Computed properties of LiAg2TaSe4 (C2)

LiAg2TaSe4 was built from LiAg2NbSe4 (P-42m; itself a constructed crystal) by replacing Nb by Ta, then rearranging the Ta and Ag atoms into a pattern of space group C2.

r2SCAN: meta-GGA DFT (VASP), gave the structure
PBEsol: plane-wave DFT (VASP), relaxed for itself

Computing times, on virtual CPUs of a shared AMD EPYC server
Method | k-points | One run
r2SCAN (VASP) | 4×4×4 | not given
r2SCAN (GPAW) | 4×4×4 | 11 min on 8 CPUs
PBEsol (VASP) | 4×4×4 | not given
HSE06 (VASP) | 2×2×2 | not given
One run is the wall time to compute the 16-atom cell from scratch, at fixed geometry with those k-points, plus any analysis of its bands, orbitals and charges, which differs between methods.

In r2SCAN another ordering, of space group P-42m, lies 194 meV/atom lower.

Formation energy (eV/atom): r2SCAN gives −0.544, PBEsol gives −0.404
Volume per atom (Å³): r2SCAN gives 27.10, PBEsol gives 25.32

It has no band gap in r2SCAN. The hybrid r2SCANh in the program VASP has no result, as it ends with partly filled bands, in which exact exchange at long range can trap a run. The machine-learned potential SevenNet-0 has no result, as it relaxes the crystal to another structure.

The crystal is monoclinic (C2). Its primitive cell in fractional coordinates:
a, b, c = 8.409, 8.409, 8.657 Å; α, β, γ = 124.22°, 116.57°, 87.74°
Li 0.9839 0.969 0.9689
Li 0.5001 0.515 0.0311
Se 0.1398 0.8836 0.262
Se 0.5968 0.3378 0.1955
Se 0.6423 0.9012 0.8045
Se 0.1216 0.3778 0.738
Se 0.1475 0.3494 0.2569
Se 0.6721 0.9066 0.2831
Se 0.1235 0.889 0.7169
Se 0.5925 0.3906 0.7431
Ta 0.2606 0.2606 0.5
Ta 0.0021 0.0021 0.5
Ag 0.7485 0.7485 0.5
Ag 0.5154 0.5154 0.5
Ag 0.5072 0.0081 0.562
Ag 0.9461 0.4453 0.438